Relaxed structures from a DFT study of the Al-terminated θ-CuAl2(110) / MnP-type NiSi(010) junction

They can include metastable forms and reference structures, such as a clean host or a free molecule. Learned potentials proposed many of the starting structures, and made any amorphous part.

The stack (40 Al, 24 Cu, 43 Ni and 43 Si atoms), relaxed in r2SCAN under constraints:
150
Lattice="4.9931 0 0 -0.1505 16.7105 0 0 0 35" pbc="T T F"
Al 3.794 0.665 6.5
Al 1.26 4.843 6.5
Al 3.719 9.021 6.5
Al 1.185 13.198 6.5
Cu 1.298 0.665 7.238
Cu 3.757 4.843 7.238
Cu 1.223 9.021 7.238
Cu 3.682 13.198 7.238
Cu 2.527 2.754 7.254
Cu -0.007 6.932 7.254
Cu 2.452 11.109 7.254
Cu -0.082 15.287 7.254
Al 0.031 2.754 7.991
Al 2.49 6.932 7.991
Al -0.044 11.109 7.991
Al 2.415 15.287 7.991
Al 0.003 0.023 9.346
Al 2.593 1.307 9.346
Al 2.462 4.201 9.346
Al 0.059 5.485 9.346
Al -0.073 8.379 9.346
Al 2.518 9.662 9.346
Al 2.386 12.556 9.346
Al -0.016 13.84 9.346
Al 0.031 2.754 10.7
Al 2.49 6.932 10.7
Al -0.044 11.109 10.7
Al 2.415 15.287 10.7
Cu 1.289 0.678 11.442
Cu 2.539 2.769 11.402
Cu 3.767 4.858 11.425
Cu 0.005 6.939 11.417
Cu -0.085 15.287 11.443
Cu 1.224 9.023 11.476
Cu 2.454 11.101 11.506
Cu 3.678 13.2 11.494
Al 3.775 0.667 12.029
Al 1.269 4.848 12.031
Al 3.725 8.988 12.22
Al 1.179 13.211 12.19
Al 1.241 2.179 13.483
Al 3.818 3.447 13.492
Al 3.802 6.307 13.534
Al 1.384 7.606 13.538
Al 1.18 15.977 13.528
Al 1.143 10.428 13.588
Al 3.656 11.825 13.607
Al 3.613 14.673 13.578
Al 3.827 0.738 14.617
Al 1.41 4.925 14.641
Al 3.824 8.932 14.923
Al 1.041 13.273 14.871
Cu 1.253 0.805 15.553
Cu 2.518 2.896 15.621
Cu 3.922 4.842 15.554
Cu 0.207 6.859 15.627
Cu 1.346 8.965 15.704
Cu 4.85 11.115 15.722
Cu 4.849 15.402 15.71
Cu 3.563 13.276 15.788
Al 2.357 11.159 16.01
Al 2.333 15.415 16.026
Al 0.029 2.821 16.332
Al 2.732 6.79 16.477
Si 3.072 1.14 17.106
Ni 1.219 4.82 17.055
Ni 4.441 8.543 17.36
Ni 0.924 10.518 17.847
Si -0.038 12.626 17.757
Si 0.371 0.619 17.882
Si 0.131 6.507 18.006
Si 2.269 8.779 18.041
Si 2.684 13.73 18.031
Ni 3.556 4.922 18.072
Ni 3.473 10.768 18.132
Ni 0.87 15.09 18.058
Ni 3.41 15.944 18.149
Si 2.281 3.095 18.173
Si 1.926 5.543 19.521
Ni 3.515 7.22 19.484
Ni 3.566 1.403 19.601
Si 4.455 3.576 19.619
Si 4.533 9.43 19.607
Ni 1.059 1.969 19.675
Ni 1.036 7.721 19.73
Ni 1.061 13.216 19.729
Si 1.794 16.491 19.718
Si 1.893 11.073 19.776
Ni 3.558 12.614 19.823
Si 4.375 14.748 19.809
Ni 0.998 4.241 21.242
Si 2.645 2.646 21.315
Ni 3.471 4.863 21.343
Si 0.065 6.444 21.321
Si 2.662 8.264 21.334
Si 0.16 0.841 21.393
Ni 0.968 9.78 21.436
Ni 3.463 10.465 21.403
Si 0.13 11.994 21.424
Si 2.56 13.827 21.444
Ni 3.377 16.025 21.43
Ni 0.901 15.348 21.473
Si 4.452 3.671 23.036
Si 1.905 5.438 23.027
Ni 1.068 7.65 23.038
Ni 3.616 1.458 23.066
Ni 1.111 2.13 23.06
Ni 3.557 6.986 23.058
Si 4.384 9.182 23.082
Si 1.886 11.042 23.101
Ni 3.529 12.565 23.101
Ni 1.02 13.251 23.114
Si 4.331 14.769 23.109
Si 1.822 16.648 23.106
Si 0.191 0.86 24.77
Si 2.667 2.68 24.77
Ni 1.005 4.218 24.77
Ni 3.494 4.89 24.77
Si 0.141 6.43 24.77
Si 2.617 8.25 24.77
Ni 0.954 9.788 24.77
Ni 3.444 10.46 24.77
Si 0.09 12 24.77
Si 2.567 13.82 24.77
Ni 0.904 15.359 24.77
Ni 3.393 16.03 24.77
Ni 3.614 1.436 26.469
Ni 1.11 2.108 26.469
Si 4.441 3.646 26.469
Si 1.924 5.466 26.469
Ni 3.564 7.007 26.469
Ni 1.06 7.678 26.469
Si 4.391 9.216 26.469
Si 1.874 11.036 26.469
Ni 3.514 12.577 26.469
Ni 1.01 13.248 26.469
Si 4.341 14.787 26.469
Si 1.824 16.607 26.469
Si 0.191 0.86 28.168
Si 2.667 2.68 28.168
Ni 1.005 4.218 28.168
Ni 3.494 4.89 28.168
Si 0.141 6.43 28.168
Si 2.617 8.25 28.168
Ni 0.954 9.788 28.168
Ni 3.444 10.46 28.168
Si 0.09 12 28.168
Si 2.567 13.82 28.168
Ni 0.904 15.359 28.168
Ni 3.393 16.03 28.168

One of the parted halves (40 Al and 24 Cu atoms), relaxed in r2SCAN with the first 28 atoms held:
64
Lattice="4.9931 0 0 -0.1505 16.7105 0 0 0 35" pbc="T T F"
Al 3.794 0.665 6.5
Al 1.26 4.843 6.5
Al 3.719 9.021 6.5
Al 1.185 13.198 6.5
Cu 1.298 0.665 7.238
Cu 3.757 4.843 7.238
Cu 1.223 9.021 7.238
Cu 3.682 13.198 7.238
Cu 2.527 2.754 7.254
Cu -0.007 6.932 7.254
Cu 2.452 11.109 7.254
Cu -0.082 15.287 7.254
Al 0.031 2.754 7.991
Al 2.49 6.932 7.991
Al -0.044 11.109 7.991
Al 2.415 15.287 7.991
Al 0.003 0.023 9.346
Al 2.593 1.307 9.346
Al 2.462 4.201 9.346
Al 0.059 5.485 9.346
Al -0.073 8.379 9.346
Al 2.518 9.662 9.346
Al 2.386 12.556 9.346
Al -0.016 13.84 9.346
Al 0.031 2.754 10.7
Al 2.49 6.932 10.7
Al -0.044 11.109 10.7
Al 2.415 15.287 10.7
Cu 1.298 0.665 11.427
Cu 2.527 2.754 11.412
Cu 3.756 4.843 11.427
Cu -0.008 6.931 11.413
Cu 1.222 9.02 11.427
Cu 2.452 11.109 11.413
Cu 3.681 13.198 11.427
Cu -0.083 15.287 11.413
Al 3.794 0.666 12.183
Al 1.26 4.843 12.183
Al 3.718 9.02 12.183
Al 1.185 13.199 12.183
Al 1.249 2.104 13.489
Al 3.8 3.407 13.491
Al 3.708 6.282 13.491
Al 1.266 7.584 13.492
Al 1.173 10.459 13.491
Al 3.725 11.761 13.492
Al 3.633 14.635 13.49
Al 1.192 15.939 13.49
Al 3.791 0.667 14.935
Al 1.257 4.845 14.935
Al 3.714 9.022 14.935
Al 1.181 13.2 14.935
Cu 1.294 0.667 15.562
Cu 2.523 2.756 15.583
Cu 3.753 4.844 15.564
Cu -0.01 6.933 15.585
Cu 1.218 9.022 15.565
Cu 2.447 11.111 15.585
Cu 3.677 13.2 15.565
Cu -0.086 15.289 15.584
Al 0.027 2.756 16.016
Al 2.486 6.933 16.018
Al -0.049 11.111 16.017
Al 2.41 15.288 16.017

One of the parted halves (42 Ni and 42 Si atoms), relaxed in r2SCAN with the first 36 atoms held:
84
Lattice="4.9931 0 0 -0.1505 16.7105 0 0 0 35" pbc="T T F"
Ni 3.642 1.245 24.309
Ni 1.139 1.917 24.309
Si 2.778 3.457 24.309
Si 0.261 5.277 24.309
Ni 3.592 6.816 24.309
Ni 1.088 7.487 24.309
Si 2.728 9.028 24.309
Si 0.211 10.847 24.309
Ni 3.542 12.386 24.309
Ni 1.038 13.057 24.309
Si 2.678 14.598 24.309
Si 0.161 16.418 24.309
Si 2.086 0.673 26.009
Si 4.562 2.493 26.009
Ni 1.209 4.034 26.009
Ni 3.698 4.705 26.009
Si 2.036 6.244 26.009
Si 4.512 8.064 26.009
Ni 1.159 9.604 26.009
Ni 3.648 10.275 26.009
Si 1.986 11.814 26.009
Si 4.462 13.634 26.009
Ni 1.109 15.174 26.009
Ni 3.598 15.846 26.009
Ni 3.642 1.245 27.708
Ni 1.139 1.917 27.708
Si 2.778 3.457 27.708
Si 0.261 5.277 27.708
Ni 3.592 6.816 27.708
Ni 1.088 7.487 27.708
Si 2.728 9.028 27.708
Si 0.211 10.847 27.708
Ni 3.542 12.386 27.708
Ni 1.038 13.057 27.708
Si 2.678 14.598 27.708
Si 0.161 16.418 27.708
Si 2.823 3.387 17.561
Si 0.293 5.358 17.561
Si 2.777 8.965 17.56
Si 0.243 10.907 17.559
Si 2.721 14.515 17.561
Si 0.192 16.491 17.56
Ni 3.621 1.252 17.657
Ni 1.119 1.916 17.664
Ni 3.571 6.828 17.655
Ni 1.07 7.495 17.663
Ni 3.52 12.38 17.656
Ni 1.017 13.046 17.662
Si 2.103 0.672 19.228
Si 4.579 2.496 19.229
Ni 1.213 4.053 19.223
Ni 3.701 4.695 19.229
Si 2.054 6.249 19.228
Si 4.528 8.065 19.233
Ni 1.164 9.618 19.231
Ni 3.652 10.262 19.239
Si 2.002 11.813 19.231
Si 4.478 13.629 19.228
Ni 1.112 15.187 19.222
Ni 3.601 15.828 19.226
Ni 3.643 1.243 20.944
Ni 1.139 1.918 20.945
Si 2.783 3.449 20.908
Si 0.269 5.285 20.91
Ni 3.594 6.813 20.947
Ni 1.089 7.488 20.949
Si 2.734 9.017 20.914
Si 0.219 10.856 20.913
Ni 3.544 12.384 20.948
Ni 1.039 13.059 20.947
Si 2.684 14.589 20.909
Si 0.167 16.424 20.907
Si 2.085 0.663 22.623
Si 4.561 2.503 22.624
Ni 1.218 4.034 22.613
Ni 3.707 4.703 22.611
Si 2.035 6.231 22.625
Si 4.511 8.074 22.625
Ni 1.168 9.604 22.614
Ni 3.657 10.274 22.613
Si 1.984 11.803 22.625
Si 4.461 13.645 22.625
Ni 1.118 15.175 22.611
Ni 3.607 15.844 22.611
